Relaxed crystal structures

KAgCdS2 (Cmme), relaxed in HSEsol:
{"group": "Cmme", "cell": {"a": 6.321, "b": 13.764, "c": 5.843}, "sites": [["K", "4g", 0, 0.25, 0.2452], ["Ag", "4c", 0, 0, 0], ["Cd", "4b", 0.25, 0, 0.5], ["S", "8m", 0, 0.1173, 0.7105]]}

K2CdSnS4 (I-42m), relaxed in HSEsol:
{"group": "I-42m", "cell": {"a": 7.712, "c": 6.679}, "sites": [["K", "4c", 0, 0.5, 0], ["Cd", "2a", 0, 0, 0], ["Sn", "2b", 0, 0, 0.5], ["S", "8i", 0.1682, 0.1682, 0.2689]]}

KLiCdS2 (I-4m2), relaxed in HSEsol:
{"group": "I-4m2", "cell": {"a": 4.102, "c": 13.42}, "sites": [["K", "2a", 0, 0, 0], ["Cd", "2c", 0, 0.5, 0.25], ["Li", "2d", 0, 0.5, 0.75], ["S", "4e", 0, 0, 0.3583]]}

KLiCd3S4 (R3m), relaxed in HSEsol:
{"group": "R3m", "cell": {"a": 4.123, "c": 43.073}, "sites": [["K", "3a", 0, 0, 0.6667], ["Li", "3a", 0, 0, 0.9415], ["Cd", "3a", 0, 0, 0.4049], ["Cd", "3a", 0, 0, 0.8156], ["Cd", "3a", 0, 0, 0.2276], ["S", "3a", 0, 0, 0.0502], ["S", "3a", 0, 0, 0.4635], ["S", "3a", 0, 0, 0.8745], ["S", "3a", 0, 0, 0.2853]]}

KCuCd3S4 (R3m), relaxed in HSEsol:
{"group": "R3m", "cell": {"a": 4.044, "c": 44.092}, "sites": [["K", "3a", 0, 0, 0.6667], ["Cu", "3a", 0, 0, 0.9457], ["Cd", "3a", 0, 0, 0.4041], ["Cd", "3a", 0, 0, 0.8145], ["Cd", "3a", 0, 0, 0.2258], ["S", "3a", 0, 0, 0.0482], ["S", "3a", 0, 0, 0.4608], ["S", "3a", 0, 0, 0.8714], ["S", "3a", 0, 0, 0.2832]]}

KLiCd3S4 (R3m), relaxed in HSEsol:
{"group": "R3m", "cell": {"a": 4.099, "c": 43.56}, "sites": [["K", "3a", 0, 0, 0.6667], ["Li", "3a", 0, 0, 0.2089], ["Cd", "3a", 0, 0, 0.404], ["Cd", "3a", 0, 0, 0.8145], ["Cd", "3a", 0, 0, 0.929], ["S", "3a", 0, 0, 0.0484], ["S", "3a", 0, 0, 0.4614], ["S", "3a", 0, 0, 0.872], ["S", "3a", 0, 0, 0.284]]}

KLiCd3S4 (I-4m2), relaxed in HSEsol:
{"group": "I-4m2", "cell": {"a": 4.114, "c": 25.66}, "sites": [["K", "2c", 0, 0.5, 0.25], ["Li", "2b", 0, 0, 0.5], ["Cd", "2a", 0, 0, 0], ["Cd", "4e", 0, 0, 0.3731], ["S", "4f", 0, 0.5, 0.0554], ["S", "4f", 0, 0.5, 0.6762]]}

KLiCd3S4 (P3m1), relaxed in HSEsol:
{"group": "P3m1", "cell": {"a": 4.128, "c": 14.324}, "sites": [["K", "1c", "2/3", "1/3", 0], ["Li", "1a", 0, 0, 0.8243], ["Cd", "1b", "1/3", "2/3", 0.2149], ["Cd", "1a", 0, 0, 0.4467], ["Cd", "1b", "1/3", "2/3", 0.6824], ["S", "1a", 0, 0, 0.1512], ["S", "1b", "1/3", "2/3", 0.391], ["S", "1a", 0, 0, 0.6238], ["S", "1b", "1/3", "2/3", 0.8563]]}
